Relaxed structures: Zr3Se2

In Zr3Se2, a fraction x of the Se atoms was replaced by S. Every composition used one cell of 10 atoms with 4 of these sites, and the atoms and the lattice relaxed.

Zr3Se2 (Fmmm), relaxed in r2SCAN:
{"group": "Fmmm", "cell": {"a": 5.13, "b": 5.133, "c": 16.997}, "sites": [["Se", "8i", 0, 0, 0.1669], ["Zr", "4a", 0, 0, 0], ["Zr", "8i", 0, 0, 0.3905]]}

Zr3Se2 (Fmmm), relaxed in PBEsol:
{"group": "Fmmm", "cell": {"a": 5.09, "b": 5.094, "c": 16.079}, "sites": [["Se", "8i", 0, 0, 0.1744], ["Zr", "4a", 0, 0, 0], ["Zr", "8i", 0, 0, 0.3848]]}

Zr3Se2 (Fmmm), relaxed in HSE06:
{"group": "Fmmm", "cell": {"a": 5.095, "b": 5.099, "c": 17.152}, "sites": [["Se", "8i", 0, 0, 0.1656], ["Zr", "4a", 0, 0, 0], ["Zr", "8i", 0, 0, 0.3916]]}

Zr6Se3S (Amm2), relaxed in r2SCAN:
{"group": "Amm2", "cell": {"a": 5.102, "b": 5.105, "c": 16.655}, "sites": [["S", "2a", 0, 0, 0.1599], ["Se", "2a", 0, 0, 0.8291], ["Se", "2b", 0.5, 0, 0.3296], ["Se", "2b", 0.5, 0, 0.6721], ["Zr", "2a", 0, 0, 0.0001], ["Zr", "2a", 0, 0, 0.3892], ["Zr", "2a", 0, 0, 0.6148], ["Zr", "2b", 0.5, 0, 0.1148], ["Zr", "2b", 0.5, 0, 0.501], ["Zr", "2b", 0.5, 0, 0.8893]]}

Zr6Se3S (Amm2), relaxed in PBEsol:
{"group": "Amm2", "cell": {"a": 5.064, "b": 5.069, "c": 15.844}, "sites": [["S", "2a", 0, 0, 0.1659], ["Se", "2a", 0, 0, 0.8225], ["Se", "2b", 0.5, 0, 0.323], ["Se", "2b", 0.5, 0, 0.6785], ["Zr", "2a", 0, 0, 0.0001], ["Zr", "2a", 0, 0, 0.3841], ["Zr", "2a", 0, 0, 0.6202], ["Zr", "2b", 0.5, 0, 0.1202], ["Zr", "2b", 0.5, 0, 0.501], ["Zr", "2b", 0.5, 0, 0.8843]]}

Zr6Se3S (Amm2), relaxed in HSE06:
{"group": "Amm2", "cell": {"a": 5.068, "b": 5.071, "c": 16.76}, "sites": [["S", "2a", 0, 0, 0.1588], ["Se", "2a", 0, 0, 0.83], ["Se", "2b", 0.5, 0, 0.3305], ["Se", "2b", 0.5, 0, 0.6715], ["Zr", "2a", 0, 0, 0.0001], ["Zr", "2a", 0, 0, 0.39], ["Zr", "2a", 0, 0, 0.614], ["Zr", "2b", 0.5, 0, 0.1139], ["Zr", "2b", 0.5, 0, 0.501], ["Zr", "2b", 0.5, 0, 0.8902]]}

Zr3SeS (Cmcm), relaxed in r2SCAN:
{"group": "Cmcm", "cell": {"a": 5.077, "b": 16.324, "c": 5.078}, "sites": [["S", "4c", 0, 0.0869, 0.75], ["Se", "4c", 0, 0.426, 0.75], ["Zr", "4c", 0, 0.1339, 0.25], ["Zr", "4c", 0, 0.2508, 0.75], ["Zr", "4c", 0, 0.3662, 0.25]]}

Zr3SeS (Cmcm), relaxed in PBEsol:
{"group": "Cmcm", "cell": {"a": 5.044, "b": 15.574, "c": 5.042}, "sites": [["S", "4c", 0, 0.4192, 0.75], ["Se", "4c", 0, 0.0685, 0.75], ["Zr", "4c", 0, 0.1294, 0.25], ["Zr", "4c", 0, 0.2493, 0.75], ["Zr", "4c", 0, 0.3716, 0.25]]}

Zr3SeS (Cmcm), relaxed in HSE06:
{"group": "Cmcm", "cell": {"a": 5.042, "b": 16.434, "c": 5.044}, "sites": [["S", "4c", 0, 0.0882, 0.75], ["Se", "4c", 0, 0.4253, 0.75], ["Zr", "4c", 0, 0.1351, 0.25], ["Zr", "4c", 0, 0.2509, 0.75], ["Zr", "4c", 0, 0.3652, 0.25]]}

Zr6SeS3 (Amm2), relaxed in r2SCAN:
{"group": "Amm2", "cell": {"a": 5.058, "b": 5.063, "c": 15.795}, "sites": [["S", "2a", 0, 0, 0.1696], ["S", "2a", 0, 0, 0.8296], ["S", "2b", 0.5, 0, 0.3299], ["Se", "2b", 0.5, 0, 0.6806], ["Zr", "2a", 0, 0, 0.376], ["Zr", "2a", 0, 0, 0.6193], ["Zr", "2a", 0, 0, 0.9991], ["Zr", "2b", 0.5, 0, 0.1193], ["Zr", "2b", 0.5, 0, 0.4996], ["Zr", "2b", 0.5, 0, 0.8769]]}

Zr6SeS3 (Amm2), relaxed in PBEsol:
{"group": "Amm2", "cell": {"a": 5.02, "b": 5.025, "c": 15.233}, "sites": [["S", "2a", 0, 0, 0.1739], ["S", "2a", 0, 0, 0.8252], ["S", "2b", 0.5, 0, 0.3255], ["Se", "2b", 0.5, 0, 0.6837], ["Zr", "2a", 0, 0, 0.3715], ["Zr", "2a", 0, 0, 0.6235], ["Zr", "2a", 0, 0, 0.9992], ["Zr", "2b", 0.5, 0, 0.1233], ["Zr", "2b", 0.5, 0, 0.4994], ["Zr", "2b", 0.5, 0, 0.8748]]}

Zr6SeS3 (Amm2), relaxed in HSE06:
{"group": "Amm2", "cell": {"a": 5.026, "b": 5.03, "c": 15.797}, "sites": [["S", "2a", 0, 0, 0.1693], ["S", "2a", 0, 0, 0.8299], ["S", "2b", 0.5, 0, 0.3302], ["Se", "2b", 0.5, 0, 0.6809], ["Zr", "2a", 0, 0, 0.3763], ["Zr", "2a", 0, 0, 0.6189], ["Zr", "2a", 0, 0, 0.9991], ["Zr", "2b", 0.5, 0, 0.1188], ["Zr", "2b", 0.5, 0, 0.4996], ["Zr", "2b", 0.5, 0, 0.877]]}

Zr3S2 (Fmmm), relaxed in r2SCAN:
{"group": "Fmmm", "cell": {"a": 5.046, "b": 5.048, "c": 15.283}, "sites": [["S", "8i", 0, 0, 0.1757], ["Zr", "4a", 0, 0, 0], ["Zr", "8i", 0, 0, 0.3728]]}

Zr3S2 (Fmmm), relaxed in PBEsol:
{"group": "Fmmm", "cell": {"a": 5.002, "b": 5.004, "c": 14.9}, "sites": [["S", "8i", 0, 0, 0.322], ["Zr", "4b", 0, 0, 0.5], ["Zr", "8i", 0, 0, 0.1298]]}

Zr3S2 (Fmmm), relaxed in HSE06:
{"group": "Fmmm", "cell": {"a": 5.013, "b": 5.016, "c": 15.24}, "sites": [["S", "8i", 0, 0, 0.176], ["Zr", "4a", 0, 0, 0], ["Zr", "8i", 0, 0, 0.3727]]}
